Relaxed structures from a DFT study of interstitial Cu at the Lomer edge dislocation in Ge (Fd-3m)

They can include metastable forms and reference structures, such as a clean host or a free molecule. Learned potentials proposed many of the starting structures, and made any amorphous part.

The defect in the dipole's cell (CuGe560, charge +1), relaxed in r2SCAN:
561
Lattice="19.962 -20.1924 -2.0262 19.9653 20.1924 1.9898 0 0 16.0607" pbc="T T T"
Ge 33.398 -0.544 -0.085
Ge 20.055 -18.028 -0.017
Ge 22.158 -16.587 -0.021
Ge 18.176 -16.543 -0.018
Ge 20.486 -12.27 -0.019
Ge 24.496 -12.274 -0.026
Ge 16.584 -12.21 -0.014
Ge 12.657 -12.086 -0.011
Ge 26.565 -10.854 -0.032
Ge 10.644 -10.762 -0.01
Ge 14.66 -10.763 -0.013
Ge 18.556 -10.793 -0.016
Ge 22.496 -10.822 -0.023
Ge 8.648 -6.774 -0.008
Ge 12.641 -6.772 -0.012
Ge 16.515 -6.609 -0.014
Ge 20.388 -6.493 -0.02
Ge 24.417 -6.455 -0.026
Ge 28.542 -6.315 -0.039
Ge 32.659 -6.306 -0.029
Ge 10.643 -5.474 -0.01
Ge 6.785 -5.265 -0.009
Ge 14.504 -5.265 -0.012
Ge 18.35 -5.057 -0.018
Ge 22.327 -5.034 -0.022
Ge 26.387 -4.958 -0.031
Ge 34.827 -4.962 -0.043
Ge 30.593 -4.785 -0.042
Ge 9.4 -1.311 -0.01
Ge 11.891 -1.312 -0.011
Ge 5.641 -0.821 -0.005
Ge 15.65 -0.822 -0.016
Ge 1.614 -0.744 -0.005
Ge 19.68 -0.746 -0.019
Ge 23.717 -0.691 -0.023
Ge 37.512 -0.677 -0.046
Ge 27.811 -0.538 -0.037
Ge 30.516 -3.221 1.948
Ge 19.703 -19.43 1.996
Ge 22.335 -15.155 1.988
Ge 18.355 -15.128 1.992
Ge 20.394 -13.696 1.988
Ge 24.425 -13.738 1.983
Ge 16.516 -13.58 1.994
Ge 10.645 -9.427 1.998
Ge 14.66 -9.425 1.995
Ge 18.555 -9.399 1.992
Ge 22.493 -9.371 1.985
Ge 26.558 -9.354 1.977
Ge 30.602 -9.354 1.971
Ge 8.632 -8.103 2
Ge 12.656 -8.102 1.996
Ge 16.584 -7.979 1.994
Ge 20.483 -7.92 1.989
Ge 24.494 -7.922 1.982
Ge 28.575 -7.847 1.956
Ge 10.645 -4.174 1.998
Ge 6.874 -3.905 1.999
Ge 14.418 -3.905 1.996
Ge 18.165 -3.641 1.99
Ge 22.14 -3.602 1.986
Ge 26.237 -3.502 1.98
Ge 35.035 -3.482 1.956
Ge 8.874 -2.598 1.998
Ge 12.416 -2.6 1.997
Ge 5.199 -2.217 2.003
Ge 16.093 -2.218 1.992
Ge 20.039 -2.153 1.989
Ge 24.049 -2.106 1.986
Ge 37.215 -2.066 1.984
Ge 28.157 -1.926 1.994
Ge 33.005 -1.89 1.972
Ge 8.276 1.971 2
Ge 13.015 1.969 1.993
Ge 4.109 2.114 2.005
Ge 17.184 2.112 1.989
Ge 21.204 2.158 1.987
Ge 25.15 2.228 1.985
Ge 36.067 2.232 1.974
Ge 28.834 2.605 1.982
Ge 32.383 2.601 1.983
Ge 10.645 3.238 1.996
Ge 6.306 3.496 2
Ge 14.985 3.494 1.993
Ge 19.098 3.602 1.99
Ge 23.077 3.647 1.987
Ge 26.831 3.909 1.983
Ge 34.383 3.91 1.979
Ge 30.609 4.176 1.98
Ge 8.616 7.821 1.995
Ge 12.671 7.819 1.992
Ge 16.758 7.915 1.99
Ge 20.77 7.919 1.986
Ge 24.669 7.982 1.984
Ge 28.598 8.104 1.982
Ge 10.643 9.324 1.988
Ge 14.686 9.333 1.985
Ge 18.758 9.366 1.987
Ge 22.697 9.4 1.985
Ge 26.593 9.427 1.983
Ge 24.74 13.583 1.984
Ge 16.84 13.735 1.984
Ge 20.868 13.699 1.988
Ge 22.904 15.135 1.986
Ge 18.927 15.159 1.985
Cu 32.706 -4.14 2.933
Ge 20.055 -18.026 4.004
Ge 22.159 -16.586 3.996
Ge 18.177 -16.542 4.001
Ge 20.486 -12.27 3.997
Ge 24.497 -12.273 3.991
Ge 16.584 -12.21 4.002
Ge 12.656 -12.086 4.004
Ge 26.566 -10.852 3.989
Ge 10.643 -10.763 4.006
Ge 14.66 -10.764 4.002
Ge 18.556 -10.793 4
Ge 22.496 -10.821 3.993
Ge 8.648 -6.774 4.007
Ge 12.641 -6.772 4.004
Ge 16.515 -6.609 4.002
Ge 20.387 -6.494 3.996
Ge 24.414 -6.459 3.991
Ge 28.51 -6.353 3.972
Ge 32.656 -6.383 3.99
Ge 10.644 -5.474 4.005
Ge 6.785 -5.265 4.007
Ge 14.504 -5.265 4.003
Ge 18.35 -5.057 3.998
Ge 22.325 -5.034 3.995
Ge 26.38 -4.955 3.991
Ge 34.887 -4.955 4.008
Ge 30.516 -4.767 4.013
Ge 9.4 -1.311 4.005
Ge 11.891 -1.312 4.005
Ge 5.641 -0.821 4.011
Ge 15.65 -0.822 3.999
Ge 1.614 -0.744 4.014
Ge 19.68 -0.746 3.997
Ge 23.716 -0.691 3.996
Ge 37.514 -0.668 4.002
Ge 27.807 -0.53 4.014
Ge 33.413 -0.521 4.006
Ge 7.868 0.556 4.008
Ge 13.423 0.555 4.001
Ge 3.768 0.697 4.013
Ge 17.524 0.696 3.997
Ge 21.561 0.751 3.995
Ge 25.582 0.837 3.998
Ge 35.638 0.846 3.989
Ge 29.36 1.319 3.99
Ge 31.854 1.322 3.993
Ge 10.645 4.773 4.004
Ge 6.435 4.957 4.008
Ge 14.856 4.955 4.001
Ge 18.921 5.035 3.997
Ge 22.898 5.062 3.995
Ge 26.747 5.269 3.991
Ge 34.47 5.27 3.987
Ge 30.61 5.477 3.988
Ge 8.593 6.305 4.005
Ge 12.696 6.303 4.001
Ge 16.828 6.451 3.999
Ge 20.86 6.495 3.996
Ge 24.735 6.612 3.992
Ge 28.612 6.774 3.99
Ge 32.606 6.777 3.986
Ge 14.692 10.83 3.994
Ge 18.765 10.815 3.995
Ge 22.699 10.794 3.993
Ge 26.595 10.766 3.991
Ge 24.671 12.213 3.991
Ge 12.672 12.335 3.98
Ge 16.758 12.256 3.981
Ge 20.77 12.272 3.995
Ge 19.123 16.586 3.996
Ge 23.093 16.551 3.994
Ge 21.22 18.044 3.994
Ge 19.692 -19.439 6.008
Ge 22.335 -15.154 6.004
Ge 18.355 -15.127 6.009
Ge 20.394 -13.696 6.005
Ge 24.425 -13.738 5.999
Ge 16.516 -13.579 6.011
Ge 10.645 -9.427 6.013
Ge 14.66 -9.424 6.01
Ge 18.555 -9.399 6.008
Ge 22.493 -9.371 6.001
Ge 26.561 -9.349 5.997
Ge 30.601 -9.341 5.992
Ge 8.632 -8.103 6.015
Ge 12.656 -8.102 6.011
Ge 16.584 -7.979 6.009
Ge 20.483 -7.92 6.005
Ge 24.494 -7.922 6.001
Ge 28.575 -7.835 6.004
Ge 10.645 -4.174 6.013
Ge 6.873 -3.905 6.015
Ge 14.419 -3.905 6.011
Ge 18.167 -3.641 6.005
Ge 22.146 -3.601 6.002
Ge 26.256 -3.495 6.001
Ge 34.967 -3.478 6.01
Ge 30.593 -3.216 6.009
Ge 8.873 -2.598 6.013
Ge 12.417 -2.6 6.012
Ge 5.197 -2.218 6.018
Ge 16.094 -2.218 6.007
Ge 20.042 -2.154 6.005
Ge 24.059 -2.109 6.002
Ge 37.167 -2.101 5.998
Ge 28.216 -1.96 6.008
Ge 32.984 -1.966 5.988
Ge 8.276 1.97 6.016
Ge 13.015 1.969 6.009
Ge 4.109 2.114 6.021
Ge 17.184 2.112 6.005
Ge 21.204 2.158 6.003
Ge 25.149 2.229 6.006
Ge 36.068 2.235 5.999
Ge 28.836 2.607 5.999
Ge 32.381 2.607 6.002
Ge 10.645 3.238 6.012
Ge 6.306 3.496 6.016
Ge 14.985 3.494 6.009
Ge 19.098 3.602 6.005
Ge 23.076 3.648 6.004
Ge 26.831 3.909 5.998
Ge 34.383 3.911 5.997
Ge 30.607 4.18 5.998
Ge 8.617 7.823 6.014
Ge 12.671 7.821 6.01
Ge 16.757 7.917 6.008
Ge 20.769 7.921 6.003
Ge 24.669 7.982 6
Ge 28.598 8.104 5.998
Ge 10.645 9.327 6.011
Ge 14.684 9.337 6.008
Ge 18.757 9.368 6.006
Ge 22.696 9.4 6.001
Ge 26.593 9.427 5.999
Ge 24.741 13.582 5.999
Ge 16.867 13.704 5.994
Ge 20.87 13.697 6.005
Ge 22.906 15.135 6.002
Ge 18.933 15.16 6.007
Ge 20.051 -18.032 8.015
Ge 22.155 -16.589 8.01
Ge 18.172 -16.547 8.014
Ge 20.486 -12.27 8.013
Ge 24.497 -12.272 8.007
Ge 16.584 -12.209 8.018
Ge 12.657 -12.085 8.02
Ge 26.566 -10.851 8.006
Ge 10.643 -10.762 8.021
Ge 14.66 -10.763 8.018
Ge 18.556 -10.792 8.015
Ge 22.496 -10.821 8.009
Ge 8.648 -6.773 8.022
Ge 12.641 -6.772 8.019
Ge 16.516 -6.609 8.017
Ge 20.389 -6.493 8.011
Ge 24.419 -6.454 8.007
Ge 28.55 -6.305 8.003
Ge 32.66 -6.286 8.021
Ge 10.643 -5.474 8.02
Ge 6.785 -5.265 8.022
Ge 14.505 -5.265 8.018
Ge 18.351 -5.057 8.013
Ge 22.328 -5.034 8.01
Ge 26.39 -4.957 8.007
Ge 34.828 -4.953 8.008
Ge 30.598 -4.767 8.008
Ge 9.4 -1.311 8.021
Ge 11.891 -1.312 8.02
Ge 5.639 -0.822 8.026
Ge 15.651 -0.822 8.014
Ge 1.61 -0.745 8.029
Ge 19.682 -0.746 8.013
Ge 23.721 -0.692 8.01
Ge 37.502 -0.683 8.004
Ge 27.82 -0.546 8.014
Ge 33.393 -0.548 8.001
Ge 7.867 0.555 8.024
Ge 13.423 0.555 8.016
Ge 3.765 0.695 8.028
Ge 17.526 0.695 8.013
Ge 21.564 0.749 8.01
Ge 25.592 0.828 8.011
Ge 35.623 0.828 7.998
Ge 29.36 1.315 8.004
Ge 31.853 1.313 8.004
Ge 10.645 4.773 8.02
Ge 6.435 4.958 8.024
Ge 14.856 4.956 8.016
Ge 18.921 5.035 8.013
Ge 22.898 5.063 8.011
Ge 26.747 5.269 8.006
Ge 34.47 5.271 8.004
Ge 30.61 5.48 8.006
Ge 8.593 6.305 8.022
Ge 12.696 6.304 8.019
Ge 16.828 6.451 8.016
Ge 20.859 6.495 8.012
Ge 24.735 6.612 8.007
Ge 28.611 6.776 8.006
Ge 32.606 6.778 8.003
Ge 14.692 10.842 8.016
Ge 18.763 10.819 8.015
Ge 22.699 10.794 8.009
Ge 26.595 10.766 8.007
Ge 24.671 12.213 8.007
Ge 16.759 12.266 8.022
Ge 20.77 12.272 8.013
Ge 19.112 16.593 8.017
Ge 23.09 16.551 8.011
Ge 21.215 18.04 8.011
Ge 12.672 12.356 8.072
Ge 19.69 -19.441 10.022
Ge 22.334 -15.155 10.017
Ge 18.354 -15.129 10.021
Ge 20.393 -13.697 10.019
Ge 24.424 -13.739 10.013
Ge 16.516 -13.581 10.025
Ge 10.644 -9.426 10.029
Ge 14.66 -9.424 10.025
Ge 18.556 -9.398 10.023
Ge 22.495 -9.369 10.016
Ge 26.565 -9.344 10.01
Ge 30.606 -9.334 10.008
Ge 8.632 -8.103 10.03
Ge 12.656 -8.102 10.027
Ge 16.584 -7.979 10.024
Ge 20.484 -7.919 10.019
Ge 24.496 -7.92 10.014
Ge 28.578 -7.828 10.008
Ge 10.645 -4.174 10.028
Ge 6.872 -3.904 10.03
Ge 14.419 -3.905 10.026
Ge 18.168 -3.641 10.02
Ge 22.149 -3.6 10.017
Ge 26.262 -3.493 10.013
Ge 34.957 -3.487 10.012
Ge 30.604 -3.229 10.013
Ge 8.873 -2.598 10.028
Ge 12.417 -2.6 10.027
Ge 5.196 -2.219 10.033
Ge 16.095 -2.218 10.022
Ge 20.044 -2.154 10.02
Ge 24.063 -2.11 10.017
Ge 37.156 -2.107 10.007
Ge 28.23 -1.966 10.017
Ge 32.98 -1.97 10.004
Ge 8.276 1.97 10.031
Ge 13.015 1.969 10.024
Ge 4.107 2.113 10.035
Ge 17.184 2.112 10.02
Ge 21.205 2.157 10.017
Ge 25.153 2.224 10.017
Ge 36.063 2.226 10.006
Ge 28.836 2.604 10.012
Ge 32.381 2.6 10.012
Ge 10.644 3.238 10.027
Ge 6.305 3.495 10.031
Ge 14.985 3.494 10.024
Ge 19.099 3.602 10.02
Ge 23.079 3.645 10.018
Ge 26.832 3.907 10.013
Ge 34.382 3.907 10.01
Ge 30.609 4.176 10.011
Ge 8.618 7.825 10.028
Ge 12.671 7.824 10.026
Ge 16.756 7.919 10.022
Ge 20.768 7.922 10.019
Ge 24.669 7.982 10.015
Ge 28.598 8.105 10.014
Ge 10.646 9.332 10.03
Ge 14.684 9.34 10.028
Ge 18.757 9.369 10.023
Ge 22.697 9.4 10.016
Ge 26.593 9.427 10.015
Ge 24.74 13.583 10.014
Ge 16.836 13.74 10.024
Ge 20.867 13.7 10.02
Ge 22.904 15.135 10.018
Ge 18.927 15.159 10.022
Ge 20.054 -18.029 12.025
Ge 22.157 -16.588 12.023
Ge 18.174 -16.546 12.028
Ge 20.486 -12.27 12.027
Ge 24.497 -12.272 12.02
Ge 16.584 -12.21 12.032
Ge 12.657 -12.086 12.034
Ge 26.566 -10.85 12.016
Ge 10.644 -10.762 12.036
Ge 14.66 -10.763 12.033
Ge 18.556 -10.793 12.03
Ge 22.496 -10.821 12.022
Ge 8.648 -6.773 12.038
Ge 12.641 -6.772 12.034
Ge 16.516 -6.609 12.032
Ge 20.389 -6.492 12.026
Ge 24.421 -6.453 12.021
Ge 28.551 -6.308 12.013
Ge 32.66 -6.304 12.017
Ge 10.643 -5.474 12.036
Ge 6.785 -5.265 12.037
Ge 14.505 -5.265 12.033
Ge 18.351 -5.057 12.028
Ge 22.329 -5.034 12.024
Ge 26.393 -4.957 12.018
Ge 34.823 -4.96 12.011
Ge 30.603 -4.777 12.012
Ge 9.4 -1.312 12.035
Ge 11.891 -1.312 12.035
Ge 5.639 -0.822 12.041
Ge 15.651 -0.822 12.029
Ge 1.609 -0.745 12.042
Ge 19.682 -0.746 12.027
Ge 23.721 -0.692 12.024
Ge 37.499 -0.687 12.012
Ge 27.824 -0.55 12.022
Ge 33.391 -0.549 12.008
Ge 7.867 0.555 12.038
Ge 13.423 0.554 12.031
Ge 3.764 0.695 12.042
Ge 17.526 0.695 12.027
Ge 21.565 0.749 12.024
Ge 25.595 0.826 12.024
Ge 35.621 0.826 12.012
Ge 29.36 1.314 12.019
Ge 31.852 1.312 12.019
Ge 10.645 4.774 12.034
Ge 6.435 4.958 12.038
Ge 14.856 4.956 12.031
Ge 18.921 5.036 12.027
Ge 22.899 5.062 12.024
Ge 26.748 5.268 12.02
Ge 34.47 5.268 12.016
Ge 30.612 5.476 12.019
Ge 8.594 6.307 12.036
Ge 12.696 6.305 12.033
Ge 16.827 6.452 12.03
Ge 20.86 6.495 12.026
Ge 24.736 6.611 12.022
Ge 28.613 6.773 12.021
Ge 32.606 6.776 12.017
Ge 14.688 10.849 12.032
Ge 18.76 10.822 12.028
Ge 22.698 10.795 12.023
Ge 26.594 10.767 12.022
Ge 24.67 12.213 12.022
Ge 16.757 12.27 12.029
Ge 20.769 12.273 12.026
Ge 12.672 12.364 12.039
Ge 19.107 16.594 12.029
Ge 23.088 16.552 12.025
Ge 21.212 18.039 12.026
Ge 19.7 -19.433 14.034
Ge 22.334 -15.155 14.031
Ge 18.355 -15.128 14.035
Ge 20.394 -13.697 14.033
Ge 24.424 -13.739 14.027
Ge 16.516 -13.58 14.04
Ge 10.645 -9.427 14.043
Ge 14.66 -9.424 14.04
Ge 18.556 -9.399 14.037
Ge 22.494 -9.37 14.03
Ge 26.563 -9.347 14.023
Ge 30.606 -9.337 14.022
Ge 8.632 -8.103 14.045
Ge 12.656 -8.102 14.042
Ge 16.584 -7.979 14.039
Ge 20.484 -7.92 14.034
Ge 24.495 -7.921 14.027
Ge 28.576 -7.833 14.016
Ge 10.645 -4.174 14.043
Ge 6.873 -3.904 14.045
Ge 14.419 -3.904 14.041
Ge 18.168 -3.641 14.035
Ge 22.147 -3.6 14.031
Ge 26.258 -3.494 14.025
Ge 34.96 -3.493 14.014
Ge 30.597 -3.239 14.017
Ge 8.873 -2.598 14.043
Ge 12.417 -2.6 14.042
Ge 5.196 -2.219 14.048
Ge 16.095 -2.218 14.037
Ge 20.043 -2.154 14.035
Ge 24.06 -2.109 14.031
Ge 37.158 -2.108 14.017
Ge 28.226 -1.969 14.028
Ge 32.975 -1.988 13.999
Ge 8.276 1.97 14.045
Ge 13.015 1.969 14.039
Ge 4.108 2.113 14.049
Ge 17.184 2.112 14.035
Ge 21.204 2.157 14.031
Ge 25.15 2.227 14.027
Ge 36.064 2.228 14.015
Ge 28.836 2.604 14.026
Ge 32.383 2.597 14.027
Ge 10.644 3.237 14.041
Ge 6.305 3.495 14.045
Ge 14.985 3.493 14.038
Ge 19.099 3.601 14.034
Ge 23.078 3.646 14.031
Ge 26.832 3.907 14.028
Ge 34.382 3.908 14.025
Ge 30.61 4.174 14.028
Ge 8.619 7.826 14.043
Ge 12.672 7.825 14.04
Ge 16.756 7.92 14.037
Ge 20.768 7.921 14.033
Ge 24.669 7.982 14.029
Ge 28.598 8.104 14.027
Ge 10.645 9.333 14.04
Ge 14.684 9.342 14.038
Ge 18.757 9.369 14.035
Ge 22.697 9.401 14.031
Ge 26.593 9.427 14.029
Ge 24.74 13.584 14.029
Ge 16.835 13.739 14.035
Ge 20.866 13.7 14.034
Ge 22.903 15.135 14.032
Ge 18.925 15.158 14.034
Ge 13.423 0.555 16.046
Ge 17.525 0.695 16.042
Ge 21.562 0.751 16.039
Ge 25.584 0.834 16.036
Ge 35.632 0.833 16.026
Ge 29.357 1.315 16.035
Ge 31.849 1.312 16.039
Ge 10.645 4.772 16.048
Ge 14.856 4.955 16.045
Ge 18.922 5.034 16.041
Ge 22.899 5.062 16.039
Ge 26.747 5.269 16.035
Ge 34.47 5.269 16.031
Ge 30.611 5.478 16.034
Ge 8.593 6.304 16.048
Ge 12.696 6.303 16.045
Ge 16.829 6.45 16.043
Ge 20.86 6.494 16.04
Ge 24.736 6.612 16.037
Ge 28.612 6.774 16.035
Ge 32.606 6.777 16.032
Ge 14.688 10.846 16.046
Ge 18.761 10.821 16.043
Ge 22.699 10.794 16.038
Ge 26.595 10.766 16.036
Ge 24.67 12.213 16.037
Ge 16.757 12.268 16.039
Ge 20.769 12.273 16.04
Ge 12.672 12.363 16.045
Ge 19.11 16.594 16.041
Ge 23.089 16.552 16.04
Ge 21.213 18.039 16.039
Ge 7.868 0.556 16.053
Ge 3.767 0.696 16.057
Ge 6.435 4.957 16.052
